Relaxed structures: amorphous Hf95Ti5 oxide

A learned potential made each cell by melting and quenching, and DFT then relaxed it at 0 K.

A cell of the glass, with its volume free (Hf32O66Ti), relaxed in r2SCAN+rVV10:
99
Lattice="10.6519 0 0 0 10.6519 0 0 0 10.6519" pbc="T T T"
O 6.778 0.006 0.126
O 9.842 10.286 0.132
O 0.179 4.443 0.276
Ti 5.006 7.016 0.312
O 1.754 8.954 0.339
O 1.009 1.797 0.371
Hf 9.755 6.09 0.429
Hf 4.678 3.047 0.608
O 8.441 2.366 0.75
O 8.163 4.961 0.96
Hf 8.38 0.402 1.319
O 4.885 5.371 1.271
Hf 5.012 10.294 1.319
Hf 1.161 10.565 1.341
O 3.126 0.41 1.51
Hf 1.452 3.515 1.649
O 4.254 8.17 1.728
O 0.073 7.054 1.834
Hf 2.088 7.363 1.82
O 5.305 1.586 1.903
O 3.447 3.206 2.264
O 2.166 5.299 2.313
Hf 8.137 3.646 2.46
O 7.005 10.176 2.567
O 10.105 10.503 2.624
O 1.603 9.056 2.889
O 1.547 1.682 2.99
O 10.399 3.513 2.95
O 8.458 1.649 3.138
O 6.282 3.802 3.13
O 6.349 7.46 3.053
Hf 4.17 5 3.164
Hf 3.636 1.418 3.396
O 4.368 10.122 3.403
O 8.715 5.144 3.733
O 3.288 6.852 3.74
Hf 10.428 1.54 3.871
Hf 4.808 8.282 3.91
Hf 7.158 0.509 4.333
Hf 7.619 6.674 4.258
Hf 0.16 8.787 4.266
O 5.442 1.411 4.56
O 3.895 3.487 4.624
O 0.562 6.766 4.608
O 8.779 8.329 4.556
Hf 10.532 4.781 4.779
O 5.599 5.558 4.787
O 0.27 0.031 5.076
O 2.923 0.829 5.348
Hf 5.934 3.464 5.285
O 6.132 9.533 5.282
O 1.756 4.704 5.432
O 7.619 2.436 5.474
O 10.293 2.708 5.544
Hf 2.387 6.841 5.751
O 1.57 8.735 5.779
O 8.328 0.085 5.922
O 4.262 7.731 5.851
O 7.359 6.817 6.173
Hf 4.675 0.09 6.284
O 9.646 5.262 6.42
Hf 2.949 3.417 6.528
O 4.678 2.207 6.626
Hf 7.918 8.793 6.581
Hf 1.517 10.646 6.742
O 3.558 5.465 6.86
Hf 9.026 1.822 6.961
Hf 5.492 6.355 6.968
O 6.07 4.36 7.116
O 9.735 8.072 7.249
O 1.818 1.986 7.537
O 3.373 9.825 7.473
O 10.255 0.354 7.58
O 6.196 8.227 7.665
O 5.785 0.372 7.92
O 1.918 7.088 7.949
Hf 10.377 6.231 7.955
O 7.572 2.347 8.294
O 1.187 4.675 8.313
Hf 5.535 2.438 8.443
O 3.752 3.627 8.409
O 8.134 9.699 8.463
O 9.905 2.78 8.729
O 1.312 9.882 8.702
Hf 2.986 5.411 9.015
O 4.766 6.472 9.001
Hf 10.033 9.407 8.986
O 8.98 5.403 9.151
Hf 2.729 8.627 9.201
Hf 6.283 9.46 9.218
Hf 1.149 2.833 9.265
O 10.335 7.48 9.704
Hf 8.273 3.594 9.776
O 4.503 1.616 9.97
O 6.213 3.652 10.057
O 4.426 9.296 10.103
O 2.679 3.869 10.555
O 2.874 6.823 10.555
O 6.54 7.803 10.601

A cell of the glass, with its volume free (Hf32O66Ti), relaxed in r2SCAN+rVV10:
99
Lattice="10.5386 0 0 0 10.5386 0 0 0 10.5386" pbc="T T T"
Hf 10.408 9.743 0.043
O 3.746 5.807 0.128
O 7.285 3.763 0.186
O 9.02 6.306 0.158
O 8.587 0.388 0.311
O 2.224 3.319 0.319
O 0.293 1.343 0.417
Hf 9.213 2.65 0.352
O 1.897 9.615 0.502
O 6.306 6.361 0.838
O 6.87 8.958 0.815
Hf 5.644 4.491 1.292
O 3.305 0.923 1.424
O 1.249 6.061 1.425
O 9.936 8.516 1.524
Hf 6.948 0.496 1.613
Hf 5.267 7.976 1.599
O 10.022 4.099 1.907
O 8.209 2.153 2.026
Hf 9.861 6.317 2.026
O 3.12 7.758 2.047
O 5.706 2.093 2.122
Hf 1.651 4.115 2.077
O 3.815 4.141 2.272
Hf 2.741 9.765 2.425
O 5.042 9.689 2.742
O 8.23 7.366 2.802
Hf 3.942 2.161 2.969
O 1.747 2.364 3.048
O 6.909 4.635 2.966
O 0.878 10.069 3.072
O 5.182 6.662 3.183
O 8.042 10.357 3.321
Hf 8.571 3.485 3.488
Hf 9.534 8.905 3.498
O 0.366 7.287 3.699
Hf 3.211 6.475 3.877
O 1.976 4.811 4.024
O 3.242 0.509 4.085
O 9.23 5.315 4.121
Hf 7.07 6.42 4.1
O 9.77 2 4.201
Hf 0.983 1.056 4.455
O 3.232 8.413 4.571
O 4.342 3.08 4.724
O 6.493 8.36 4.822
Hf 4.95 9.592 4.882
O 6.111 0.667 5.113
O 7.55 2.788 5.122
O 9.946 10.132 5.073
Hf 8.261 0.804 5.17
O 4.314 5.55 5.326
O 8.852 7.659 5.333
Hf 10.444 6.392 5.483
O 2.024 6.457 5.774
Hf 2.918 4.05 5.878
O 1.528 2.481 5.972
Hf 5.75 2.447 6.091
O 6.949 6.056 6.071
O 1.554 10.264 6.113
Hf 2.393 8.312 6.51
O 3.93 10.05 6.711
O 9.685 1.391 6.829
Hf 7.323 7.981 6.806
O 8.081 9.938 6.767
O 5.093 7.923 6.892
O 0.409 7.987 6.873
O 3.922 2.472 7.008
O 10.393 4.922 7.04
Hf 5.257 5.789 7.201
Hf 10.254 9.928 7.182
Hf 2.581 1.055 7.331
O 6.166 3.94 7.451
O 6.42 1.35 7.675
O 3.494 4.855 7.716
Hf 10.384 3.027 7.833
O 8.591 7.07 8.201
O 2.91 8.075 8.426
O 1.039 0.103 8.629
O 1.679 2.567 8.569
Hf 4.573 9.25 8.601
O 6.627 9.009 8.689
O 6.124 6.474 8.811
Hf 7.691 0.253 8.882
O 9.268 9.503 8.927
O 3.622 0.498 9.049
O 8.57 2.224 8.951
Hf 10.224 6.115 9.013
Hf 6.349 2.865 9.189
O 1.677 5.735 9.284
O 10.059 4.092 9.559
Ti 3.05 4.534 9.588
O 0.483 7.844 9.797
Hf 7.409 7.388 9.995
O 4.75 3.576 10.079
O 6.285 1.022 10.193
Hf 2.19 1.272 10.322
Hf 2.37 7.421 10.481
O 4.295 8.49 10.454
